Relaxed structures: Au4Al with Co on 5 of 16 Au sites and Pb on 1 of 4 Al sites

The cell and atoms relaxed within their starting symmetry. The learned potential PET-MAD chose the sites of any additives.

The crystal (Al3Au11Co5Pb), relaxed in r2SCAN:
20
Lattice="6.7331 -0.0091 -0.0328 -0.0101 7.0376 0.1421 -0.0331 0.1432 6.8791" pbc="T T T"
Au 5.663 4.841 0.404
Au 0.483 0.424 0.485
Au 1.308 3.214 0.488
Al 5.586 2.231 1.344
Au 3.169 1.362 1.516
Co 3.839 3.944 2.058
Pb 1.473 5.474 2.289
Au 5.177 6.524 2.595
Co 6.091 3.954 3.113
Au 0.317 1.492 3.513
Co 4.382 2.443 3.883
Au 2.904 7.092 4.069
Au 1.997 3.61 4.392
Al 4.434 4.943 4.617
Au 0.202 5.945 5.038
Co 6.148 3.116 5.42
Al 2.198 1.466 5.799
Au 4.829 0.721 5.939
Co 3.899 3.213 6.337
Au 2.801 5.708 6.584
